Crystal record: Sc2CSb (P63/mmc)

This crystal was derived from Hf2CSb (P63/mmc; itself a constructed crystal) by replacing Hf by Sc.

How was it computed?
Structure relaxed by r2SCAN in our DFT code. Relaxed separately: the hybrid HSE06 (our DFT code), PBEsol (our DFT code) and the machine-learned potential MACE-MPA-0.

Computing times, on virtual CPUs of a shared AMD EPYC server
Method | k-points | One run
r2SCAN (our DFT code) | 13×13×3 | 32 s on 1 CPU
PBEsol (our DFT code) | 13×13×3 | 19 s on 1 CPU
SCAN (VASP) | 13×13×3 | not given
MS1 (VASP) | 13×13×3 | not given
HSE06 (our DFT code) | 11×11×3 | 32 s on 6 CPUs
HISS (our DFT code) | 11×11×3 | 34 s on 6 CPUs
MACE-MPA-0 | n/a | under 1 s on 1 CPU
One run is the wall time to compute the 8-atom cell from scratch, at fixed geometry with those k-points, plus any analysis of its bands, orbitals and charges, which differs between methods.

The formation energy's elemental references include diamond-cubic C. HSE06 tends to make a metal's bands too wide and its moments too large, so a GGA is often nearer to measurement. The density of states is a broadened average over interpolated bands, and can be 20% or more from the value at the Fermi level itself.

What does the calculation predict?
Property | r2SCAN | HSE06 | PBEsol | MACE-MPA-0
Formation energy (eV/atom) | −0.920 | −0.894 | −0.820 | −0.770
Volume per atom (Å³) | 18.00 | 17.86 | 17.48 | 18.28
Bulk modulus (GPa) | n/a | 109 | 106 | 90
Density of states at E_F (states/eV per atom) | 0.29 | 0.24 | 0.28 | n/a
Shear modulus (GPa) | n/a | 60 | 66 | 55
Debye temperature from elasticity (K) | n/a | 432 | 449 | 412
Highest phonon at Γ (cm⁻¹) | 537 | 533 | 533 | 437

It has no band gap in r2SCAN, and the states at the Fermi level are mainly Sc d and Sb p. It has none in HSE06 or HISS either.

What is known of its stability?
At 0 K, r2SCAN finds no imaginary vibration at the zone centre.

Where are the atoms?
The crystal is hexagonal (P63/mmc). Its primitive cell in extended XYZ format, in Å:
8
Lattice="3.4202 0 0 -1.7101 2.962 0 0 0 14.2168" pbc="T T T"
C 0 0 0
C 0 0 7.108
Sb 0 1.975 3.554
Sb 1.71 0.987 10.663
Sc 0 1.975 8.303
Sc 1.71 0.987 5.914
Sc 1.71 0.987 1.195
Sc 0 1.975 13.022